Relaxed structures: P63mc GaN(10-10) on Fm-3m MgS(100)

5 cells of GaN(10-10) on 6 of MgS(100), with [0001] along [001]; the film is strained by −0.1% and −2.3% in the plane and +0.9% along its normal. The learned potential PET-MAD placed the film on the substrate, for up to three pairs of terminations. DFT then relaxed up to 6 Å on each side of the interface, with the rest of the substrate held and the rest of the film rigid, and the same atoms of each slab alone.

The interface (70 Ga, 42 Mg, 70 N and 42 S atoms), relaxed in r2SCAN+rVV10:
224
Lattice="3.6629 3.6629 0 -10.9889 10.9889 0 0 0 50.4" pbc="T T F"
S -1.833 5.491 7.157
S 1.83 5.491 7.157
S -5.496 9.153 7.157
S -1.833 9.153 7.157
S -9.159 12.816 7.157
S -5.496 12.816 7.157
Mg -0.003 3.662 7.34
Mg 3.66 3.662 7.34
Mg -3.666 7.325 7.34
Mg -0.003 7.325 7.34
Mg -7.329 10.988 7.34
Mg -3.666 10.988 7.34
Mg 1.831 1.831 9.768
S -0.001 3.66 9.848
Mg -1.832 5.493 9.768
Mg 1.831 5.493 9.768
S -3.664 7.323 9.848
S -0.001 7.323 9.848
Mg -5.495 9.156 9.768
Mg -1.832 9.156 9.768
S -7.327 10.986 9.848
S -3.664 10.986 9.848
Mg -5.495 12.819 9.768
S -7.327 14.649 9.848
Mg 0 0 12.412
S -1.831 1.831 12.412
S 1.831 1.831 12.412
Mg -3.663 3.663 12.412
Mg 0 3.663 12.412
S -5.494 5.494 12.412
S -1.831 5.494 12.412
Mg -7.326 7.326 12.412
Mg -3.663 7.326 12.412
S -9.157 9.157 12.412
S -5.494 9.157 12.412
Mg -7.326 10.989 12.412
S 0 0 15.002
Mg -1.831 1.831 15.002
Mg 1.831 1.831 15.002
S -3.663 3.663 15.002
S 0 3.663 15.002
Mg -5.494 5.494 15.002
Mg -1.831 5.494 15.002
S -7.326 7.326 15.002
S -3.663 7.326 15.002
Mg -9.157 9.157 15.002
Mg -5.494 9.157 15.002
S -7.326 10.989 15.002
Mg 0 0 17.592
S -1.831 1.831 17.592
S 1.831 1.831 17.592
Mg -3.663 3.663 17.592
Mg 0 3.663 17.592
S -5.494 5.494 17.592
S -1.831 5.494 17.592
Mg -7.326 7.326 17.592
Mg -3.663 7.326 17.592
S -9.157 9.157 17.592
S -5.494 9.157 17.592
Mg -7.326 10.989 17.592
Mg 1.832 1.831 20.068
Mg -1.831 5.487 20.101
Mg -5.505 9.162 20.101
S -0.001 0.002 20.153
S 0.009 3.659 20.198
S -3.673 7.319 20.212
S 0.001 7.319 20.212
S -7.329 11 20.192
S -3.67 10.991 20.21
Mg -1.814 1.82 20.252
Mg -9.168 9.177 20.254
Mg -1.841 9.151 20.279
Mg 0.026 3.677 22.643
Mg -7.321 11.033 22.639
Mg -3.676 7.325 22.669
S -1.795 1.818 22.752
S -1.846 9.144 22.78
S -9.175 9.206 22.75
S -1.766 5.474 23.302
S -5.525 9.235 23.31
Mg 0.073 7.241 23.453
Mg -3.777 11.094 23.467
S -9.116 12.832 23.589
Mg -0.01 0.029 23.96
N -3.177 3.511 25.541
N -7.538 7.876 25.546
Ga -1.845 4.86 25.625
Ga -6.192 9.209 25.628
N -0.879 1.221 25.671
N -9.834 10.177 25.665
N -5.318 5.741 25.825
Ga -8.502 11.478 25.798
Ga 0.406 2.55 25.852
Ga -4.056 7.004 26.044
Ga 1.183 5.617 26.405
N -6.82 10.846 26.448
Ga -5.438 12.241 26.397
N -0.213 4.24 26.462
N -2.362 6.431 26.612
Ga -1.001 7.814 26.557
N -4.624 8.695 26.622
Ga -3.242 10.056 26.566
Ga 3.361 3.421 26.741
N 1.996 2.06 26.75
N -2.058 2.402 28.334
N -8.655 8.999 28.33
Ga -0.689 3.78 28.379
N -4.231 4.595 28.436
N -6.461 6.826 28.442
Ga -7.278 10.37 28.366
N 0.154 0.221 28.538
Ga 1.516 1.579 28.543
Ga -2.861 5.96 28.466
Ga -5.097 8.197 28.471
Ga 0.081 6.708 29.342
Ga -2.132 8.924 29.345
Ga -4.351 11.14 29.341
N 0.856 3.173 29.373
Ga 2.23 4.549 29.363
N -1.294 5.326 29.359
N -3.512 7.543 29.363
N -5.734 9.766 29.357
N -7.881 11.911 29.373
Ga -6.506 13.285 29.362
N -0.953 1.314 31.187
Ga 0.424 2.689 31.196
N -3.151 3.512 31.187
Ga -1.774 4.886 31.196
N -5.348 5.71 31.187
Ga -3.972 7.084 31.196
N -7.546 7.907 31.187
Ga -6.17 9.282 31.196
N -9.744 10.105 31.187
Ga -8.367 11.48 31.196
N 1.979 2.046 32.147
Ga 3.354 3.422 32.137
N -0.219 4.244 32.147
Ga 1.156 5.62 32.137
N -2.417 6.442 32.147
Ga -1.042 7.818 32.137
N -4.615 8.639 32.147
Ga -3.24 10.016 32.137
N -6.812 10.837 32.147
Ga -5.437 12.213 32.137
N 0.146 0.215 33.968
Ga 1.523 1.59 33.977
N -2.052 2.413 33.968
Ga -0.675 3.788 33.977
N -4.25 4.611 33.968
Ga -2.873 5.985 33.977
N -6.447 6.808 33.968
Ga -5.071 8.183 33.977
N -8.645 9.006 33.968
Ga -7.268 10.381 33.977
N 0.88 3.145 34.928
Ga 2.255 4.521 34.919
N -1.318 5.343 34.928
Ga 0.057 6.719 34.919
N -3.516 7.541 34.928
Ga -2.141 8.917 34.919
N -5.714 9.738 34.928
Ga -4.338 11.115 34.919
N -7.911 11.936 34.928
Ga -6.536 13.312 34.919
N -0.953 1.314 36.75
Ga 0.424 2.689 36.759
N -3.151 3.512 36.75
Ga -1.774 4.886 36.759
N -5.348 5.71 36.75
Ga -3.972 7.084 36.759
N -7.546 7.907 36.75
Ga -6.17 9.282 36.759
N -9.744 10.105 36.75
Ga -8.367 11.48 36.759
N 1.979 2.046 37.71
Ga 3.354 3.422 37.7
N -0.219 4.244 37.71
Ga 1.156 5.62 37.7
N -2.417 6.442 37.71
Ga -1.042 7.818 37.7
N -4.615 8.639 37.71
Ga -3.24 10.016 37.7
N -6.812 10.837 37.71
Ga -5.437 12.213 37.7
N 0.156 0.22 39.53
N -2.042 2.418 39.53
N -4.24 4.615 39.53
N -6.438 6.813 39.53
N -8.636 9.011 39.53
Ga 1.535 1.599 39.551
Ga -0.663 3.796 39.551
Ga -2.86 5.994 39.551
Ga -5.058 8.192 39.551
Ga -7.256 10.39 39.551
Ga 2.244 4.506 40.426
Ga 0.046 6.703 40.426
Ga -2.151 8.901 40.426
Ga -4.349 11.099 40.426
Ga -6.547 13.297 40.426
N 0.878 3.139 40.493
N -1.32 5.336 40.493
N -3.518 7.534 40.493
N -5.715 9.732 40.493
N -7.913 11.93 40.493
N -0.932 1.325 42.315
N -3.129 3.522 42.315
N -5.327 5.72 42.315
N -7.525 7.918 42.315
N -9.723 10.116 42.315
Ga 0.437 2.696 42.406
Ga -1.761 4.894 42.406
Ga -3.959 7.092 42.406
Ga -6.156 9.289 42.406
Ga -8.354 11.487 42.406
Ga 3.238 3.295 42.969
Ga 1.04 5.493 42.969
Ga -1.158 7.69 42.969
Ga -3.356 9.888 42.969
Ga -5.553 12.086 42.969
N 1.975 2.036 43.258
N -0.223 4.234 43.258
N -2.42 6.432 43.258
N -4.618 8.63 43.258
N -6.816 10.827 43.258

The strained slab of P63mc GaN(10-10) alone (70 Ga and 70 N atoms), relaxed in r2SCAN+rVV10:
140
Lattice="3.6629 3.6629 0 -10.9889 10.9889 0 0 0 30.72" pbc="T T F"
N -0.959 1.311 6.556
N -3.157 3.509 6.556
N -5.355 5.707 6.556
N -7.552 7.905 6.556
N -9.75 10.102 6.556
Ga 0.303 2.573 6.827
Ga -1.895 4.771 6.827
Ga -4.093 6.968 6.827
Ga -6.291 9.166 6.827
Ga -8.489 11.364 6.827
Ga 3.363 3.436 7.397
Ga 1.165 5.634 7.397
Ga -1.032 7.831 7.397
Ga -3.23 10.029 7.397
Ga -5.428 12.227 7.397
N 1.993 2.065 7.492
N -0.205 4.263 7.492
N -2.402 6.461 7.492
N -4.6 8.659 7.492
N -6.798 10.857 7.492
N 0.141 0.215 9.32
N -2.057 2.413 9.32
N -4.254 4.61 9.32
N -6.452 6.808 9.32
N -8.65 9.006 9.32
Ga 1.507 1.58 9.376
Ga -0.691 3.778 9.376
Ga -2.889 5.975 9.376
Ga -5.087 8.173 9.376
Ga -7.284 10.371 9.376
N 0.882 3.153 10.279
Ga 2.261 4.533 10.255
N -1.315 5.351 10.279
Ga 0.064 6.731 10.255
N -3.513 7.549 10.279
Ga -2.134 8.928 10.255
N -5.711 9.747 10.279
Ga -4.332 11.126 10.255
N -7.909 11.945 10.279
Ga -6.53 13.324 10.255
N -0.957 1.317 12.099
Ga 0.42 2.692 12.108
N -3.155 3.515 12.099
Ga -1.778 4.89 12.108
N -5.352 5.713 12.099
Ga -3.976 7.088 12.108
N -7.55 7.911 12.099
Ga -6.173 9.286 12.108
N -9.748 10.109 12.099
Ga -8.371 11.483 12.108
Ga 3.35 3.426 13.049
Ga 1.152 5.624 13.049
Ga -1.046 7.821 13.049
Ga -3.243 10.019 13.049
Ga -5.441 12.217 13.049
N 1.975 2.05 13.059
N -0.223 4.247 13.059
N -2.421 6.445 13.059
N -4.619 8.643 13.059
N -6.816 10.841 13.059
N 0.142 0.219 14.881
Ga 1.519 1.593 14.89
N -2.056 2.416 14.881
Ga -0.679 3.791 14.89
N -4.253 4.614 14.881
Ga -2.877 5.989 14.89
N -6.451 6.812 14.881
Ga -5.074 8.187 14.89
N -8.649 9.01 14.881
Ga -7.272 10.384 14.89
N 0.876 3.149 15.84
Ga 2.251 4.525 15.831
N -1.322 5.346 15.84
Ga 0.053 6.723 15.831
N -3.52 7.544 15.84
Ga -2.145 8.92 15.831
N -5.718 9.742 15.84
Ga -4.342 11.118 15.831
N -7.915 11.94 15.84
Ga -6.54 13.316 15.831
N -0.957 1.317 17.662
Ga 0.42 2.692 17.671
N -3.155 3.515 17.662
Ga -1.778 4.89 17.671
N -5.352 5.713 17.662
Ga -3.976 7.088 17.671
N -7.55 7.911 17.662
Ga -6.173 9.286 17.671
N -9.748 10.109 17.662
Ga -8.371 11.483 17.671
N 1.975 2.05 18.622
Ga 3.35 3.426 18.612
N -0.223 4.247 18.622
Ga 1.152 5.624 18.612
N -2.421 6.445 18.622
Ga -1.046 7.821 18.612
N -4.619 8.643 18.622
Ga -3.243 10.019 18.612
N -6.816 10.841 18.622
Ga -5.441 12.217 18.612
N 0.152 0.223 20.442
N -2.046 2.421 20.442
N -4.244 4.619 20.442
N -6.442 6.817 20.442
N -8.639 9.014 20.442
Ga 1.531 1.602 20.463
Ga -0.666 3.8 20.463
Ga -2.864 5.998 20.463
Ga -5.062 8.196 20.463
Ga -7.26 10.393 20.463
Ga 2.24 4.509 21.338
Ga 0.042 6.707 21.338
Ga -2.155 8.905 21.338
Ga -4.353 11.102 21.338
Ga -6.551 13.3 21.338
N 0.874 3.142 21.405
N -1.324 5.34 21.405
N -3.522 7.538 21.405
N -5.719 9.736 21.405
N -7.917 11.933 21.405
N -0.936 1.328 23.227
N -3.133 3.526 23.227
N -5.331 5.723 23.227
N -7.529 7.921 23.227
N -9.727 10.119 23.227
Ga 0.433 2.7 23.318
Ga -1.765 4.897 23.318
Ga -3.962 7.095 23.318
Ga -6.16 9.293 23.318
Ga -8.358 11.491 23.318
Ga 3.234 3.298 23.881
Ga 1.036 5.496 23.881
Ga -1.162 7.694 23.881
Ga -3.359 9.892 23.881
Ga -5.557 12.089 23.881
N 1.971 2.04 24.17
N -0.227 4.238 24.17
N -2.424 6.436 24.17
N -4.622 8.633 24.17
N -6.82 10.831 24.17
